Relaxed surfaces of TiV2O4 (Ama2)

Miller indices refer to the conventional cell with roughly a = 6.0 Å, b = 16.8 Å, c = 6.0 Å. A slab's termination, or an adsorbate's site, needn't be the most stable one. Unless it was free, the lattice is the bulk crystal's, which may come from another functional.

A (010) slab (64 O, 16 Ti and 32 V atoms), relaxed in r2SCAN+U with the first 48 atoms held:
112
Lattice="8.5358 0 0 0.0102 8.546 0 0 0 29.7349" pbc="T T F"
V 5.355 1.118 11.63
V 1.093 5.391 11.63
O 7.446 0.911 11.72
O 1.194 3.291 11.696
O 3.183 5.184 11.72
O 5.467 7.564 11.696
O 3.246 3.063 13.471
O 7.519 7.336 13.471
V 3.221 0.916 13.633
V 7.494 5.189 13.633
O 1.088 1.041 13.694
V 5.377 3.175 13.664
O 5.361 5.314 13.694
V 1.114 7.448 13.664
V 7.489 0.916 13.831
O 5.356 1.041 13.769
V 1.109 3.175 13.799
V 3.227 5.189 13.831
O 1.093 5.314 13.769
V 5.382 7.448 13.799
O 7.514 3.063 13.992
O 3.251 7.336 13.992
O 3.176 0.911 15.743
O 7.449 5.184 15.743
V 1.085 1.116 15.834
O 5.463 3.29 15.767
V 5.358 5.389 15.834
O 1.2 7.563 15.767
V 5.268 1.192 15.93
O 0.934 3.251 15.947
V 1.005 5.465 15.93
O 5.207 7.524 15.947
O 7.466 1.216 15.98
Ti 7.32 3.333 15.971
O 3.203 5.489 15.98
Ti 3.057 7.606 15.971
Ti 7.635 0.938 17.949
O 0.967 1.197 17.893
O 7.659 3.034 17.87
Ti 1.235 3.075 17.907
Ti 3.372 5.211 17.949
O 5.24 5.47 17.893
O 3.396 7.307 17.87
Ti 5.508 7.348 17.907
O 5.521 0.898 17.986
O 3.104 3.335 17.964
O 1.258 5.171 17.986
O 7.377 7.608 17.964
O 7.678 1.132 7.246
O 1.021 2.987 7.224
O 3.415 5.405 7.245
O 5.294 7.26 7.224
V 7.496 3.195 7.39
V 3.234 7.468 7.39
V 3.064 3.358 7.534
V 7.337 7.631 7.534
O 2.97 1.114 7.595
O 5.303 3.457 7.611
O 7.243 5.387 7.595
O 1.04 7.73 7.611
Ti 0.914 1.221 7.734
Ti 5.187 5.494 7.734
O 7.347 3.352 9.417
O 3.084 7.624 9.417
Ti 3.378 0.953 9.474
Ti 5.477 3.08 9.508
Ti 7.651 5.226 9.474
Ti 1.214 7.353 9.508
O 1.205 0.952 9.555
O 5.24 1.203 9.552
O 3.384 3.032 9.56
O 5.478 5.225 9.555
O 0.977 5.475 9.552
O 7.657 7.305 9.56
O 3.199 1.221 11.466
Ti 3.056 3.328 11.493
O 5.19 3.253 11.495
O 7.472 5.494 11.467
O 0.928 7.526 11.495
Ti 7.329 7.601 11.493
V 1.001 1.198 11.571
V 5.274 5.471 11.571
O 7.329 1.119 19.928
Ti 5.197 1.187 19.908
V 7.411 3.332 19.931
O 1.072 3.353 19.885
O 3.066 5.392 19.928
Ti 0.934 5.46 19.908
V 3.149 7.605 19.931
O 5.345 7.626 19.885
V 3.233 3.259 20.017
V 7.506 7.532 20.017
O 3.332 1.162 20.088
O 5.319 3.054 20.069
O 7.605 5.435 20.088
O 1.056 7.327 20.069
O 5.376 0.945 21.883
O 1.113 5.218 21.883
V 7.562 1.049 22.043
V 1.085 3.002 21.959
V 3.299 5.322 22.043
V 5.358 7.274 21.96
V 3.16 1.044 22.144
V 5.362 3.139 22.12
O 3.212 3.19 22.115
O 7.498 3.186 22.059
V 7.433 5.317 22.144
V 1.099 7.412 22.12
O 3.235 7.459 22.059
O 7.485 7.463 22.115
O 1.088 0.946 22.437
O 5.361 5.219 22.438

A (010) slab (64 O, 16 Ti and 32 V atoms), relaxed in r2SCAN+U with the first 52 atoms held:
112
Lattice="8.5358 0 0 0.0102 8.546 0 0 0 29.5958" pbc="T T F"
V 5.377 3.175 11.537
V 1.114 7.448 11.537
O 1.088 1.041 11.567
O 5.356 1.041 11.642
O 1.093 5.314 11.642
O 5.361 5.314 11.567
V 7.489 0.916 11.704
V 1.109 3.175 11.672
V 3.227 5.189 11.704
V 5.382 7.448 11.672
O 7.514 3.063 11.865
O 3.251 7.336 11.865
O 3.176 0.911 13.616
O 5.463 3.29 13.64
O 7.449 5.184 13.616
O 1.2 7.563 13.64
V 1.085 1.116 13.707
V 5.358 5.389 13.707
V 5.268 1.192 13.803
O 0.934 3.251 13.82
Ti 7.32 3.333 13.844
V 1.005 5.465 13.803
O 5.207 7.524 13.82
Ti 3.057 7.606 13.844
O 7.466 1.216 13.853
O 3.203 5.489 13.853
O 7.659 3.034 15.743
O 3.396 7.307 15.743
Ti 7.635 0.938 15.822
O 0.967 1.197 15.765
Ti 1.235 3.075 15.78
O 3.104 3.335 15.837
Ti 3.372 5.211 15.822
O 5.24 5.47 15.765
Ti 5.508 7.348 15.78
O 7.377 7.608 15.837
O 5.521 0.898 15.859
O 1.258 5.171 15.859
O 1.069 3.353 17.749
O 5.342 7.626 17.749
O 7.333 1.116 17.781
Ti 5.184 1.198 17.757
V 7.406 3.33 17.8
O 3.07 5.389 17.781
Ti 0.921 5.471 17.757
V 3.144 7.603 17.8
V 3.225 3.255 17.895
V 7.498 7.528 17.895
O 3.327 1.155 17.962
O 5.316 3.049 17.986
O 7.6 5.428 17.962
O 1.053 7.322 17.986
O 7.309 3.366 7.244
O 3.047 7.638 7.245
O 1.318 0.837 7.371
O 5.17 1.254 7.389
O 5.591 5.11 7.372
O 0.907 5.526 7.389
Ti 3.27 0.894 7.534
O 3.402 3.014 7.508
Ti 5.488 3.169 7.546
Ti 7.543 5.167 7.535
O 7.675 7.288 7.509
Ti 1.225 7.442 7.546
Ti 3.032 3.352 9.307
Ti 7.306 7.625 9.307
V 0.988 1.209 9.395
O 3.203 1.164 9.399
O 5.234 3.248 9.415
O 7.476 5.437 9.399
V 5.261 5.482 9.395
O 0.971 7.521 9.416
V 5.366 1.102 9.467
V 1.103 5.375 9.467
O 7.443 0.919 9.587
O 1.179 3.295 9.562
O 3.18 5.193 9.587
O 5.452 7.568 9.562
O 3.248 3.062 11.32
O 7.521 7.334 11.32
V 3.223 0.92 11.522
V 7.496 5.192 11.522
O 5.37 0.933 19.757
O 1.107 5.206 19.757
V 1.083 3.086 19.928
V 5.357 7.359 19.928
V 3.247 1.037 20.049
V 7.479 1.048 19.956
O 3.224 3.179 20.03
O 7.487 3.18 19.977
V 3.216 5.321 19.956
V 7.52 5.31 20.049
O 3.224 7.453 19.977
O 7.497 7.452 20.03
O 1.093 0.943 20.059
V 5.357 3.049 20.09
O 5.367 5.216 20.059
V 1.095 7.322 20.09
Ti 1.074 1.063 21.938
Ti 5.347 5.336 21.938
O 7.677 1.124 22.086
O 1.07 3.005 22.065
V 3.19 3.272 22.149
V 7.488 3.27 22.112
O 3.414 5.397 22.086
O 5.343 7.278 22.065
V 3.225 7.543 22.112
V 7.463 7.544 22.149
O 2.999 1.121 22.171
O 5.344 3.435 22.226
O 7.272 5.394 22.171
O 1.081 7.708 22.226

A (111) slab (64 O, 16 Ti and 32 V atoms), relaxed in r2SCAN+U with the first 54 atoms held:
112
Lattice="8.546 0 0 2.1353 8.6598 0 0 0 30.851" pbc="T T F"
O 3.033 8.295 11.742
Ti 9.483 8.377 11.74
O 7.526 1.69 11.929
V 1.193 1.691 12.003
V 5.392 1.763 12.111
O 3.292 1.802 12.228
V 7.449 3.73 12.631
O 1.042 3.764 12.62
O 5.315 3.836 12.638
V 3.176 3.86 12.664
O 3.252 5.986 13.023
V 9.664 5.838 13.145
V 5.466 5.952 13.085
O 7.565 5.747 13.231
O 9.744 7.862 13.537
Ti 3.076 7.811 13.797
O 5.172 7.883 13.837
Ti 3.337 1.146 13.978
O 1.219 1.101 14.121
O 5.188 1.335 14.159
O 3.067 3.016 14.655
V 0.92 3.178 14.673
V 5.193 3.37 14.722
O 7.34 3.521 14.783
O 9.461 5.235 15.149
Ti 7.61 5.487 15.082
O 5.493 5.459 15.228
O 3.339 7.406 15.623
O 7.311 7.244 15.878
Ti 5.215 7.326 15.877
O 3.258 0.639 16.066
V 5.471 0.64 16.14
V 1.124 0.711 16.247
O 7.57 0.75 16.365
V 3.181 2.679 16.767
O 5.32 2.712 16.756
O 1.047 2.785 16.775
V 7.454 2.809 16.8
O 7.53 4.934 17.16
V 9.745 4.901 17.222
V 5.396 4.787 17.281
O 3.297 4.696 17.368
O 5.476 6.811 17.673
Ti 7.354 6.76 17.934
O 9.45 6.832 17.974
Ti 7.615 0.095 18.114
O 5.497 0.05 18.257
O 0.92 0.284 18.296
O 7.345 1.965 18.791
V 5.198 2.127 18.809
V 0.925 2.319 18.858
O 3.072 2.47 18.919
Ti 3.342 4.436 19.218
O 5.193 4.184 19.285
O 1.604 0.997 7.113
O 5.03 0.8 7.63
Ti 3.149 1.103 7.925
O 3.294 2.958 7.908
V 1.148 2.823 7.956
V 5.431 2.807 8.02
O 7.56 2.858 8.054
O 5.35 4.848 8.501
O 9.602 4.901 8.51
V 3.201 4.845 8.586
V 7.491 4.902 8.605
O 7.585 6.932 8.896
V 9.747 6.938 9.024
V 5.514 6.812 9.135
O 3.336 6.85 9.11
Ti 5.32 0.093 9.472
O 3.382 0.152 9.504
O 7.378 0.255 9.627
Ti 7.61 2.176 9.822
O 5.536 2.149 9.98
O 0.931 2.38 9.985
O 7.352 4.057 10.503
V 5.205 4.227 10.547
V 9.476 4.403 10.578
O 3.071 4.591 10.643
O 5.192 6.281 11.05
Ti 3.343 6.565 10.97
O 9.774 6.497 11.081
O 7.659 8.479 11.399
O 1.241 4.427 19.376
O 7.59 6.363 19.763
O 3.067 6.262 19.947
Ti 9.445 6.271 20.05
O 9.672 8.249 20.182
V 3.349 8.302 20.274
V 7.534 8.347 20.373
O 5.442 8.404 20.467
V 7.475 1.62 20.851
O 1.073 1.682 20.9
O 5.349 1.757 20.912
V 3.214 1.806 20.953
O 3.281 3.965 21.315
O 7.572 3.626 21.445
V 1.133 3.768 21.492
V 5.47 3.93 21.471
O 9.833 5.806 21.815
Ti 3.232 5.942 21.828
O 5.092 5.888 22.161
Ti 5.518 7.791 22.218
O 3.359 7.754 22.348
O 7.3 7.921 22.392
O 3.123 0.922 22.929
V 1.012 1.097 22.933
O 7.413 1.224 22.923
V 5.242 1.267 22.975
Ti 7.506 3.045 23.2
O 0.805 3.115 23.484
O 5.7 3.27 23.508
